Relaxed point defects in GaTi4N3 (P63/mmc)

Each is one defect in a periodic cell, named by the atoms that it adds and removes. Nearby atoms may have rearranged, and its site needn't be the most stable one. Unless it was free, the lattice is the bulk crystal's, which may come from another functional.

One interstitial H atom (Ga8HN24Ti32), relaxed in r2SCAN with the lattice free:
65
Lattice="2.9889 5.1769 0 2.9889 -5.1769 0 0 0 -23.1768" pbc="T T T"
N 1.496 -2.591 -23.162
N 0.002 -0.003 -23.16
N 2.991 -0.003 -23.16
N 1.496 2.586 -23.16
Ti 2.991 -3.454 -21.9
Ti 1.496 -0.865 -21.9
Ti 4.485 -0.865 -21.907
Ti 2.99 1.723 -21.9
N 2.991 -1.728 -20.694
N 1.496 0.86 -20.695
N 4.485 0.859 -20.694
N 2.99 3.449 -20.694
Ti 1.496 -2.591 -19.561
Ti 0.002 -0.003 -19.561
Ti 2.991 -0.003 -19.561
Ti 1.496 2.586 -19.561
Ga 2.99 -3.454 -17.385
Ga 1.496 -0.866 -17.385
Ga 4.485 -0.865 -17.385
Ga 2.991 1.723 -17.385
Ti 1.496 -2.591 -15.21
Ti 0.002 -0.003 -15.21
Ti 2.991 -0.003 -15.21
Ti 1.496 2.586 -15.21
N 2.991 -1.728 -14.075
N 1.496 0.86 -14.076
N 4.485 0.86 -14.075
N 2.99 3.449 -14.075
Ti 2.991 -3.454 -12.868
Ti 1.496 -0.865 -12.868
Ti 4.485 -0.865 -12.867
Ti 2.99 1.723 -12.868
N 1.496 -2.591 -11.611
N 0.002 -0.002 -11.61
N 2.99 -0.002 -11.61
N 1.496 2.585 -11.61
Ti 2.989 -1.729 -10.358
Ti 1.496 0.86 -10.357
Ti 4.485 0.862 -10.358
Ti 2.993 3.448 -10.358
N 4.485 -0.865 -9.16
N 2.991 -3.454 -9.149
N 1.496 -0.865 -9.149
N 2.991 1.723 -9.149
Ti 1.496 -2.591 -8.005
Ti 4.485 -2.578 -8.012
Ti 3.002 -0.009 -8.012
Ti 5.968 -0.009 -8.012
Ga 1.496 0.86 -5.995
Ga 2.985 -1.732 -5.8
Ga 4.485 0.867 -5.8
Ga 2.997 3.445 -5.8
H 1.496 0.86 -4.287
Ti 1.496 -2.591 -3.593
Ti 4.485 -2.576 -3.586
Ti 3.003 -0.01 -3.586
Ti 5.967 -0.01 -3.586
N 2.987 -3.452 -2.439
N 1.496 -0.869 -2.439
N 4.485 -0.865 -2.42
N 2.994 1.725 -2.439
Ti 2.987 -1.73 -1.238
Ti 1.496 0.86 -1.224
Ti 4.485 0.864 -1.238
Ti 2.994 3.447 -1.238

One interstitial B atom (BGa14N42Ti56), relaxed in r2SCAN with the lattice free:
113
Lattice="5.9868 5.1847 0 1.4967 -7.7771 0 0 0 -23.0338" pbc="T T T"
Ti 1.498 -6.036 -21.804
Ti 2.994 -3.447 -21.804
Ti 5.986 -3.443 -21.804
Ti 1.498 -0.852 -21.813
Ti 4.491 -0.852 -21.804
Ti 2.997 1.742 -21.804
Ti 5.987 1.741 -21.804
N 1.496 -4.307 -20.598
N 4.491 -4.308 -20.596
N 2.993 -1.715 -20.6
N 5.989 -1.715 -20.598
N 1.498 0.875 -20.6
N 4.491 0.875 -20.598
N 5.989 3.47 -20.6
Ti 1.498 -7.766 -19.466
Ti 2.994 -5.172 -19.466
Ti 1.499 -2.579 -19.466
Ti 4.492 -2.58 -19.466
Ti 2.994 0.013 -19.466
Ti 5.988 0.013 -19.468
Ti 4.491 2.604 -19.466
Ga 1.498 -6.036 -17.295
Ga 2.995 -3.444 -17.295
Ga 5.988 -3.445 -17.295
Ga 1.498 -0.852 -17.295
Ga 4.491 -0.852 -17.295
Ga 2.994 1.741 -17.295
Ga 5.988 1.741 -17.295
Ti 1.498 -7.766 -15.123
Ti 2.994 -5.172 -15.123
Ti 1.499 -2.579 -15.123
Ti 4.492 -2.58 -15.123
Ti 2.994 0.013 -15.123
Ti 5.988 0.013 -15.122
Ti 4.491 2.604 -15.123
N 1.496 -4.307 -13.991
N 4.491 -4.308 -13.994
N 2.993 -1.715 -13.99
N 5.989 -1.715 -13.991
N 1.498 0.875 -13.99
N 4.491 0.875 -13.991
N 5.989 3.47 -13.99
Ti 1.498 -6.036 -12.786
Ti 2.994 -3.447 -12.786
Ti 5.986 -3.443 -12.786
Ti 1.498 -0.852 -12.777
Ti 4.491 -0.852 -12.786
Ti 2.997 1.742 -12.786
Ti 5.987 1.741 -12.786
N 1.501 -7.767 -11.526
N 2.991 -5.173 -11.53
N 1.498 -2.576 -11.526
N 4.492 -2.576 -11.53
N 2.991 0.011 -11.526
N 5.988 0.013 -11.525
N 4.494 2.602 -11.53
Ti 1.496 -4.29 -10.28
Ti 4.491 -4.308 -10.298
Ti 3.002 -1.721 -10.264
Ti 6.004 -1.723 -10.28
Ti 1.498 0.886 -10.264
Ti 4.477 0.866 -10.28
Ti 5.98 3.465 -10.264
N 1.501 -6.045 -9.073
N 2.983 -3.42 -9.078
N 6.014 -3.446 -9.078
N 1.498 -0.852 -9.073
N 4.482 -0.85 -9.073
N 2.98 1.719 -9.078
N 5.994 1.748 -9.073
Ti 2.992 -5.137 -7.979
Ti 4.523 -2.595 -7.979
Ti 5.988 0.013 -7.966
Ti 4.462 2.585 -7.979
Ti 1.488 -2.543 -7.851
Ti 0.038 0.002 -7.851
Ti 2.967 -0.014 -7.851
Ga 1.451 -4.393 -5.778
Ga 4.491 -4.308 -5.778
Ga 3.262 -1.936 -5.778
Ga 5.938 -1.632 -5.778
B 1.498 -0.852 -5.778
Ga 4.588 0.878 -5.778
Ga 1.555 1.219 -5.778
Ga 5.663 3.347 -5.778
Ti 1.488 -2.543 -3.705
Ti 0.038 0.002 -3.705
Ti 2.967 -0.014 -3.705
Ti 2.992 -5.137 -3.577
Ti 4.523 -2.595 -3.577
Ti 5.988 0.013 -3.59
Ti 4.462 2.585 -3.577
N 1.501 -6.045 -2.483
N 2.983 -3.42 -2.478
N 6.014 -3.446 -2.478
N 1.498 -0.852 -2.483
N 4.482 -0.85 -2.483
N 2.98 1.719 -2.478
N 5.994 1.748 -2.483
Ti 1.496 -4.29 -1.276
Ti 4.491 -4.308 -1.257
Ti 3.002 -1.721 -1.292
Ti 6.004 -1.723 -1.276
Ti 1.498 0.886 -1.292
Ti 4.477 0.866 -1.276
Ti 5.98 3.465 -1.292
N 1.501 -7.767 -0.03
N 2.991 -5.173 -0.026
N 1.498 -2.576 -0.03
N 4.492 -2.576 -0.026
N 2.991 0.011 -0.03
N 5.988 0.013 -0.031
N 4.494 2.602 -0.026

One interstitial C atom (CGa14N42Ti56), relaxed in r2SCAN with the lattice free:
113
Lattice="5.9915 5.1888 0 1.4979 -7.7832 0 0 0 -23.0799" pbc="T T T"
Ti 4.491 -0.868 -21.852
Ti 1.501 -6.051 -21.813
Ti 2.996 -3.47 -21.813
Ti 6.009 -3.452 -21.848
Ti 1.495 -0.891 -21.848
Ti 2.986 1.728 -21.813
Ti 5.969 1.738 -21.848
N 5.989 3.456 -20.653
N 1.495 -4.326 -20.619
N 4.492 -4.328 -20.619
N 2.997 -1.737 -20.647
N 5.991 -1.728 -20.647
N 1.494 0.861 -20.619
N 4.486 0.86 -20.647
Ti 1.487 -2.585 -19.518
Ti 4.502 -2.586 -19.515
Ti 2.999 -0.019 -19.515
Ti 5.973 -0.001 -19.515
Ti 4.506 2.592 -19.518
Ti 5.983 5.171 -19.518
Ti 2.993 -5.192 -19.334
Ga 1.26 -6.205 -17.311
C 2.993 -5.192 -17.311
Ga 5.959 -3.536 -17.311
Ga 2.983 -3.185 -17.311
Ga 4.491 -0.868 -17.311
Ga 1.447 -0.806 -17.311
Ga 3.239 1.596 -17.311
Ga 6.067 1.737 -17.311
Ti 2.993 -5.192 -15.288
Ti 1.487 -2.585 -15.104
Ti 4.502 -2.586 -15.107
Ti 2.999 -0.019 -15.107
Ti 5.973 -0.001 -15.107
Ti 4.506 2.592 -15.104
Ti 5.983 5.171 -15.104
N 1.495 -4.326 -14.003
N 4.492 -4.328 -14.003
N 2.997 -1.737 -13.975
N 5.991 -1.728 -13.975
N 1.494 0.861 -14.003
N 4.486 0.86 -13.975
N 5.989 3.456 -13.97
Ti 1.501 -6.051 -12.81
Ti 2.996 -3.47 -12.81
Ti 6.009 -3.452 -12.774
Ti 1.495 -0.891 -12.774
Ti 4.491 -0.868 -12.771
Ti 2.986 1.728 -12.81
Ti 5.969 1.738 -12.774
N 2.993 -5.192 -11.541
N 1.499 -2.6 -11.53
N 4.488 -2.599 -11.531
N 7.487 -2.594 -11.53
N 2.994 0 -11.531
N 5.991 -0.006 -11.531
N 4.487 2.589 -11.53
Ti 1.497 -4.325 -10.288
Ti 4.492 -4.33 -10.288
Ti 2.994 -1.734 -10.274
Ti 5.99 -1.732 -10.274
Ti 1.493 0.862 -10.288
Ti 4.49 0.862 -10.274
Ti 5.989 3.456 -10.27
N 1.496 -6.055 -9.076
N 2.995 -3.465 -9.076
N 5.987 -3.463 -9.074
N 1.496 -0.866 -9.074
N 4.491 -0.868 -9.073
N 2.991 1.726 -9.076
N 5.99 1.724 -9.074
Ti 2.993 -5.192 -7.943
Ti 1.494 -2.598 -7.938
Ti 4.491 -2.599 -7.939
Ti 2.993 -0.003 -7.939
Ti 5.989 -0.003 -7.939
Ti 4.491 2.592 -7.938
Ti 5.99 5.185 -7.938
Ga 1.498 -4.327 -5.771
Ga 4.49 -4.33 -5.771
Ga 2.992 -1.736 -5.771
Ga 5.992 -1.733 -5.771
Ga 1.493 0.863 -5.771
Ga 4.489 0.863 -5.771
Ga 5.989 3.456 -5.771
Ti 2.993 -5.192 -3.599
Ti 1.494 -2.598 -3.605
Ti 4.491 -2.599 -3.603
Ti 2.993 -0.003 -3.603
Ti 5.989 -0.003 -3.603
Ti 4.491 2.592 -3.605
Ti 5.99 5.185 -3.605
N 1.496 -6.055 -2.467
N 2.995 -3.465 -2.467
N 5.987 -3.463 -2.468
N 1.496 -0.866 -2.468
N 4.491 -0.868 -2.469
N 2.991 1.726 -2.467
N 5.99 1.725 -2.468
Ti 1.497 -4.325 -1.254
Ti 4.492 -4.33 -1.254
Ti 2.994 -1.734 -1.269
Ti 5.99 -1.732 -1.269
Ti 1.493 0.862 -1.254
Ti 4.49 0.862 -1.269
Ti 5.989 3.456 -1.272
N 2.993 -5.192 -0.001
N 1.499 -2.6 -0.013
N 4.488 -2.599 -0.011
N 7.487 -2.594 -0.013
N 2.994 0 -0.011
N 5.991 -0.006 -0.011
N 4.487 2.589 -0.013

One interstitial O atom (Ga14N42OTi56), relaxed in r2SCAN with the lattice free:
113
Lattice="5.9837 5.182 0 1.4959 -7.773 0 0 0 -23.2221" pbc="T T T"
Ti 1.484 -6.036 -22.011
Ti 2.99 -3.464 -22.007
Ti 5.967 -3.442 -22.007
Ti 1.493 -0.857 -22.015
Ti 4.493 -0.851 -22.011
Ti 3.002 1.742 -22.007
Ti 5.983 1.723 -22.011
N 1.494 -4.334 -20.82
N 4.485 -4.312 -20.797
N 2.996 -1.728 -20.812
N 5.962 -1.71 -20.82
N 1.496 0.879 -20.812
N 4.504 0.881 -20.82
N 5.972 3.459 -20.812
Ti 2.987 -5.174 -19.652
Ti 1.494 -2.619 -19.662
Ti 4.488 -2.584 -19.652
Ti 7.447 -2.568 -19.662
Ti 3.019 0.024 -19.662
Ti 5.981 0.006 -19.66
Ti 4.485 2.595 -19.652
O 1.493 -0.857 -18.785
Ga 1.472 -6.024 -17.407
Ga 2.99 -3.482 -17.409
Ga 5.952 -3.432 -17.409
Ga 4.509 -0.847 -17.407
Ga 5.978 1.707 -17.407
Ga 3.018 1.75 -17.409
Ga 1.493 -0.857 -16.997
Ti 2.993 -5.18 -15.199
Ti 1.496 -2.624 -15.16
Ti 4.479 -2.586 -15.199
Ti 7.442 -2.567 -15.16
Ti 3.022 0.028 -15.16
Ti 5.981 0.006 -15.195
Ti 4.487 2.603 -15.199
N 4.485 -4.312 -14.053
N 1.497 -4.331 -14.039
N 2.99 -1.72 -14.044
N 5.963 -1.715 -14.039
N 1.493 0.87 -14.044
N 4.5 0.882 -14.039
N 5.981 3.46 -14.044
Ti 1.496 -6.04 -12.835
Ti 5.98 -3.453 -12.838
Ti 2.994 -3.447 -12.838
Ti 1.493 -0.857 -12.836
Ti 4.483 -0.859 -12.835
Ti 2.986 1.737 -12.838
Ti 5.981 1.736 -12.835
N 2.989 -5.176 -11.582
N 1.495 -2.585 -11.581
N 4.485 -2.585 -11.582
N 7.476 -2.585 -11.581
N 2.989 0.008 -11.581
N 5.981 0.006 -11.581
N 4.485 2.598 -11.582
Ti 1.494 -4.312 -10.324
Ti 4.485 -4.312 -10.325
Ti 2.988 -1.721 -10.324
Ti 5.981 -1.721 -10.324
Ti 1.494 0.869 -10.324
Ti 4.485 0.87 -10.324
Ti 5.982 3.462 -10.324
N 1.493 -6.04 -9.12
N 2.99 -3.448 -9.12
N 5.981 -3.449 -9.12
N 1.493 -0.857 -9.12
N 4.485 -0.857 -9.12
N 2.989 1.734 -9.12
N 5.981 1.733 -9.12
Ti 2.989 -5.176 -7.983
Ti 1.494 -2.585 -7.982
Ti 4.485 -2.585 -7.983
Ti 7.477 -2.585 -7.982
Ti 2.989 0.006 -7.982
Ti 5.981 0.006 -7.982
Ti 4.485 2.597 -7.983
Ga 1.493 -4.311 -5.811
Ga 4.485 -4.312 -5.811
Ga 2.989 -1.722 -5.811
Ga 5.982 -1.721 -5.811
Ga 1.494 0.87 -5.811
Ga 4.484 0.869 -5.811
Ga 5.981 3.461 -5.811
Ti 2.989 -5.176 -3.641
Ti 1.494 -2.584 -3.643
Ti 4.485 -2.584 -3.641
Ti 7.477 -2.585 -3.643
Ti 2.989 0.006 -3.643
Ti 5.981 0.006 -3.642
Ti 4.486 2.597 -3.641
N 1.493 -6.039 -2.504
N 2.989 -3.448 -2.505
N 5.981 -3.448 -2.505
N 1.493 -0.857 -2.502
N 4.486 -0.857 -2.504
N 2.989 1.733 -2.505
N 5.981 1.733 -2.504
Ti 1.494 -4.309 -1.299
Ti 4.485 -4.312 -1.297
Ti 2.991 -1.721 -1.298
Ti 5.983 -1.723 -1.299
Ti 1.493 0.871 -1.298
Ti 4.483 0.869 -1.299
Ti 5.98 3.46 -1.298
N 5.981 0.006 -0.053
N 2.991 -5.179 -0.044
N 1.498 -2.584 -0.047
N 4.482 -2.585 -0.044
N 7.475 -2.589 -0.047
N 2.987 0.01 -0.047
N 4.487 2.601 -0.044

One interstitial He atom (Ga14HeN42Ti56), relaxed in r2SCAN with the lattice free:
113
Lattice="5.9854 5.1836 0 1.4963 -7.7754 0 0 0 -23.1443" pbc="T T T"
N 2.994 -5.183 -23.131
N 1.495 -2.593 -23.131
N 4.488 -2.589 -23.131
N 0 0.001 -23.127
N 2.992 0.001 -23.13
N 5.985 0 -23.13
N 4.49 2.592 -23.13
Ti 1.496 -6.047 -21.875
Ti 2.993 -3.455 -21.871
Ti 5.986 -3.455 -21.875
Ti 1.496 -0.862 -21.875
Ti 4.49 -0.864 -21.873
Ti 2.991 1.728 -21.873
Ti 5.986 1.73 -21.873
N 1.496 -4.32 -20.668
N 4.49 -4.319 -20.668
N 2.992 -1.727 -20.668
N 5.985 -1.727 -20.667
N 1.496 0.865 -20.667
N 4.489 0.865 -20.668
N 5.985 3.457 -20.667
Ti 2.992 -5.183 -19.534
Ti 1.496 -2.591 -19.534
Ti 4.489 -2.591 -19.534
Ti 0 0.001 -19.534
Ti 2.993 0 -19.533
Ti 5.985 0.001 -19.533
Ti 4.489 2.592 -19.533
Ga 1.497 -6.045 -17.362
Ga 2.993 -3.455 -17.362
Ga 5.984 -3.456 -17.362
Ga 1.498 -0.864 -17.362
Ga 4.49 -0.863 -17.362
Ga 2.992 1.728 -17.362
Ga 5.985 1.729 -17.362
Ti 2.992 -5.183 -15.19
Ti 1.496 -2.591 -15.19
Ti 4.489 -2.591 -15.19
Ti 0 0.001 -15.19
Ti 2.993 0 -15.191
Ti 5.985 0.001 -15.191
Ti 4.489 2.592 -15.191
N 1.496 -4.32 -14.056
N 4.49 -4.319 -14.056
N 2.992 -1.727 -14.056
N 5.985 -1.727 -14.057
N 1.496 0.865 -14.057
N 4.489 0.865 -14.056
N 5.985 3.457 -14.057
Ti 2.993 -3.455 -12.853
Ti 4.49 -0.864 -12.851
Ti 2.991 1.728 -12.851
Ti 5.986 1.73 -12.851
Ti 1.496 -6.047 -12.849
Ti 5.986 -3.455 -12.849
Ti 1.496 -0.862 -12.849
N 2.994 -5.183 -11.593
N 1.495 -2.593 -11.593
N 4.488 -2.589 -11.593
N 0 0.001 -11.597
N 2.992 0.001 -11.594
N 5.985 0 -11.594
N 4.49 2.592 -11.594
Ti 1.498 -4.322 -10.341
Ti 4.491 -4.316 -10.341
Ti 2.989 -1.727 -10.341
Ti 5.99 -1.727 -10.338
Ti 1.494 0.861 -10.338
Ti 4.489 0.865 -10.343
Ti 5.983 3.46 -10.338
N 1.497 -6.053 -9.132
N 2.992 -3.455 -9.146
N 5.99 -3.451 -9.132
N 1.49 -0.861 -9.132
N 4.492 -0.858 -9.143
N 2.996 1.724 -9.143
N 5.979 1.728 -9.143
Ti 2.998 -5.18 -8.005
Ti 1.495 -2.597 -8.005
Ti 4.484 -2.587 -8.005
Ti 0 0.001 -7.997
Ti 2.996 -0.004 -7.985
Ti 5.987 0.006 -7.985
Ti 4.483 2.592 -7.985
He 1.496 -7.774 -5.79
Ga 1.594 -4.484 -5.79
Ga 4.583 -4.151 -5.79
Ga 2.8 -1.729 -5.79
Ga 5.523 -1.492 -5.79
Ga 4.489 0.865 -5.79
Ga 1.931 1.147 -5.79
Ga 6.013 2.939 -5.79
Ti 2.998 -5.18 -3.575
Ti 1.495 -2.597 -3.575
Ti 4.484 -2.587 -3.575
Ti 0 0.001 -3.583
Ti 2.996 -0.004 -3.595
Ti 5.987 0.006 -3.594
Ti 4.483 2.592 -3.594
N 1.497 -6.053 -2.448
N 2.992 -3.455 -2.433
N 5.99 -3.451 -2.448
N 1.49 -0.861 -2.448
N 4.492 -0.858 -2.437
N 2.996 1.724 -2.436
N 5.979 1.728 -2.437
Ti 1.498 -4.322 -1.239
Ti 4.491 -4.316 -1.239
Ti 2.989 -1.727 -1.239
Ti 5.99 -1.727 -1.242
Ti 1.494 0.861 -1.242
Ti 4.489 0.865 -1.237
Ti 5.983 3.46 -1.242

One interstitial Ni atom (Ga14N42NiTi56), relaxed in r2SCAN with the lattice free:
113
Lattice="7.4886 -2.5941 0 1.4978 -7.7822 0 0 0 -23.1261" pbc="T T T"
N 4.496 -7.796 -23.114
N 7.49 -7.8 -23.116
N 2.995 -5.205 -23.116
N 5.992 -5.205 -23.119
N 1.496 -2.61 -23.114
N 4.496 -2.614 -23.114
N 7.49 -2.61 -23.116
Ti 5.993 -8.663 -21.858
Ti 1.499 -6.07 -21.862
Ti 4.495 -6.072 -21.862
Ti 7.492 -6.068 -21.862
Ti 2.997 -3.476 -21.858
Ti 5.99 -3.475 -21.862
Ti 1.498 -0.881 -21.858
N 7.49 -9.529 -20.656
N 2.997 -6.934 -20.656
N 5.993 -6.934 -20.657
N 1.498 -4.34 -20.656
N 4.495 -4.341 -20.657
N 7.489 -4.34 -20.657
N 2.997 -1.746 -20.655
Ti 4.494 -7.799 -19.519
Ti 7.49 -7.799 -19.52
Ti 2.997 -5.205 -19.52
Ti 5.992 -5.205 -19.521
Ti 1.499 -2.611 -19.519
Ti 4.495 -2.611 -19.519
Ti 7.49 -2.611 -19.52
Ga 5.993 -8.663 -17.351
Ga 1.499 -6.069 -17.351
Ga 4.495 -6.069 -17.351
Ga 7.489 -6.069 -17.351
Ga 2.996 -3.477 -17.351
Ga 5.992 -3.476 -17.351
Ga 1.498 -0.88 -17.351
Ti 4.494 -7.799 -15.183
Ti 7.49 -7.799 -15.182
Ti 2.997 -5.205 -15.182
Ti 5.992 -5.205 -15.181
Ti 1.499 -2.611 -15.183
Ti 4.495 -2.611 -15.183
Ti 7.49 -2.611 -15.182
N 7.49 -9.529 -14.046
N 2.997 -6.934 -14.045
N 5.993 -6.934 -14.045
N 1.498 -4.34 -14.046
N 4.495 -4.341 -14.045
N 7.489 -4.34 -14.045
N 2.997 -1.746 -14.047
Ti 5.993 -8.663 -12.844
Ti 1.499 -6.07 -12.84
Ti 4.495 -6.072 -12.84
Ti 7.492 -6.068 -12.84
Ti 2.997 -3.476 -12.844
Ti 5.99 -3.475 -12.84
Ti 1.498 -0.881 -12.844
N 4.496 -7.796 -11.588
N 7.49 -7.8 -11.586
N 2.995 -5.205 -11.586
N 5.992 -5.205 -11.583
N 1.496 -2.61 -11.587
N 4.496 -2.614 -11.588
N 7.49 -2.61 -11.586
Ti 2.997 -1.746 -10.353
Ti 7.491 -9.527 -10.323
Ti 2.995 -6.934 -10.323
Ti 6.005 -6.935 -10.331
Ti 4.487 -4.351 -10.331
Ti 1.5 -4.342 -10.324
Ti 7.484 -4.328 -10.331
N 6.013 -8.673 -9.136
N 1.499 -6.069 -9.122
N 4.495 -6.073 -9.122
N 7.492 -6.068 -9.123
N 2.978 -3.489 -9.136
N 5.989 -3.474 -9.123
N 1.496 -0.858 -9.136
Ti 4.541 -7.822 -8.025
Ti 7.511 -7.801 -7.953
Ti 2.984 -5.222 -7.953
Ti 5.992 -5.205 -7.979
Ti 1.496 -2.559 -8.025
Ti 4.451 -2.639 -8.026
Ti 7.481 -2.592 -7.954
Ga 7.083 -9.714 -5.788
Ga 3.361 -7.195 -5.788
Ga 6.042 -6.889 -5.788
Ni 1.5 -6.07 -5.788
Ga 4.508 -4.407 -5.788
Ga 7.425 -4.318 -5.788
Ga 1.539 -3.895 -5.788
Ga 2.997 -1.747 -5.788
Ti 4.541 -7.822 -3.551
Ti 7.511 -7.801 -3.623
Ti 2.984 -5.222 -3.623
Ti 5.992 -5.205 -3.597
Ti 1.496 -2.559 -3.55
Ti 4.451 -2.639 -3.55
Ti 7.481 -2.592 -3.622
N 1.499 -6.069 -2.454
N 4.495 -6.073 -2.454
N 7.492 -6.068 -2.453
N 5.989 -3.474 -2.453
N 6.013 -8.673 -2.44
N 2.978 -3.489 -2.44
N 1.496 -0.858 -2.44
Ti 7.491 -9.527 -1.252
Ti 2.995 -6.934 -1.252
Ti 1.5 -4.342 -1.252
Ti 6.005 -6.935 -1.245
Ti 4.487 -4.351 -1.245
Ti 7.484 -4.328 -1.245
Ti 2.997 -1.746 -1.223

One interstitial Cl atom (ClGa14N42Ti56), relaxed in r2SCAN with the lattice free:
113
Lattice="7.5011 -2.5985 -0.0002 1.5002 -7.7955 0.0002 0.0001 0.0004 -23.203" pbc="T T T"
N 1.506 -7.793 -23.155
N 4.507 -7.792 -23.156
N 7.506 -7.793 -23.156
N 3.009 -5.196 -23.154
N 6.008 -5.195 -23.156
N 1.504 -2.597 -23.154
N 4.507 -2.593 -23.154
Ti 6.006 -8.659 -21.901
Ti 1.506 -6.062 -21.902
Ti 4.507 -6.059 -21.901
Ti 7.508 -6.061 -21.901
Ti 3.007 -3.462 -21.901
Ti 6.009 -3.461 -21.902
Ti 1.505 -0.862 -21.902
N 7.507 -9.525 -20.697
N 3.007 -6.926 -20.697
N 6.007 -6.927 -20.698
N 1.507 -4.329 -20.698
N 4.507 -4.327 -20.698
N 7.508 -4.328 -20.698
N 3.006 -1.729 -20.698
Ti 1.506 -7.793 -19.565
Ti 4.507 -7.793 -19.565
Ti 7.508 -7.792 -19.565
Ti 3.006 -5.194 -19.564
Ti 6.007 -5.194 -19.565
Ti 1.507 -2.595 -19.564
Ti 4.507 -2.596 -19.564
Ga 6.009 -8.658 -17.397
Ga 1.508 -6.059 -17.397
Ga 4.508 -6.06 -17.397
Ga 7.508 -6.059 -17.397
Ga 3.008 -3.461 -17.397
Ga 6.008 -3.462 -17.397
Ga 1.508 -0.863 -17.397
Ti 1.509 -7.792 -15.229
Ti 4.509 -7.792 -15.229
Ti 7.51 -7.791 -15.229
Ti 3.009 -5.193 -15.23
Ti 6.009 -5.193 -15.23
Ti 1.509 -2.594 -15.23
Ti 4.509 -2.595 -15.23
N 7.509 -9.524 -14.097
N 3.009 -6.925 -14.096
N 6.009 -6.925 -14.096
N 1.509 -4.328 -14.096
N 4.51 -4.326 -14.096
N 7.51 -4.327 -14.097
N 3.008 -1.728 -14.096
Ti 6.008 -8.658 -12.893
Ti 1.508 -6.061 -12.892
Ti 4.509 -6.058 -12.893
Ti 7.51 -6.06 -12.893
Ti 3.009 -3.461 -12.893
Ti 6.011 -3.46 -12.892
Ti 1.507 -0.861 -12.892
N 1.509 -7.791 -11.639
N 4.51 -7.791 -11.638
N 7.508 -7.792 -11.638
N 3.011 -5.195 -11.64
N 6.01 -5.194 -11.638
N 1.506 -2.595 -11.64
N 4.51 -2.592 -11.64
Ti 7.505 -9.516 -10.386
Ti 3.018 -6.925 -10.386
Ti 6.01 -6.925 -10.384
Ti 1.511 -4.33 -10.386
Ti 4.511 -4.323 -10.386
Ti 7.506 -4.335 -10.386
Ti 3.005 -1.729 -10.386
N 6.015 -8.651 -9.189
N 1.509 -6.064 -9.177
N 4.513 -6.067 -9.189
N 7.501 -6.058 -9.189
N 3.009 -3.461 -9.198
N 6.013 -3.458 -9.178
N 1.504 -0.86 -9.177
Ti 1.508 -7.792 -8.077
Ti 3.022 -5.178 -8.059
Ti 1.515 -2.613 -8.059
Ti 4.49 -2.591 -8.06
Ti 4.53 -7.802 -8.024
Ti 7.508 -7.769 -8.023
Ti 5.99 -5.206 -8.024
Ga 6.899 -9.253 -5.795
Cl 1.509 -7.789 -5.795
Ga 6.01 -6.927 -5.796
Ga 3.551 -6.533 -5.796
Ga 7.576 -4.988 -5.796
Ga 1.652 -4.52 -5.795
Ga 4.604 -4.105 -5.796
Ga 2.767 -1.757 -5.795
Ti 4.527 -7.804 -3.567
Ti 7.506 -7.77 -3.567
Ti 5.988 -5.207 -3.568
Ti 1.506 -7.794 -3.513
Ti 3.019 -5.18 -3.532
Ti 1.512 -2.615 -3.531
Ti 4.487 -2.593 -3.532
N 6.012 -8.653 -2.402
N 1.507 -6.066 -2.414
N 4.51 -6.069 -2.402
N 7.499 -6.06 -2.402
N 3.006 -3.462 -2.393
N 6.011 -3.46 -2.414
N 1.502 -0.862 -2.414
Ti 7.502 -9.518 -1.205
Ti 3.015 -6.927 -1.205
Ti 6.007 -6.927 -1.207
Ti 1.509 -4.332 -1.205
Ti 4.508 -4.325 -1.205
Ti 7.503 -4.336 -1.205
Ti 3.002 -1.731 -1.205
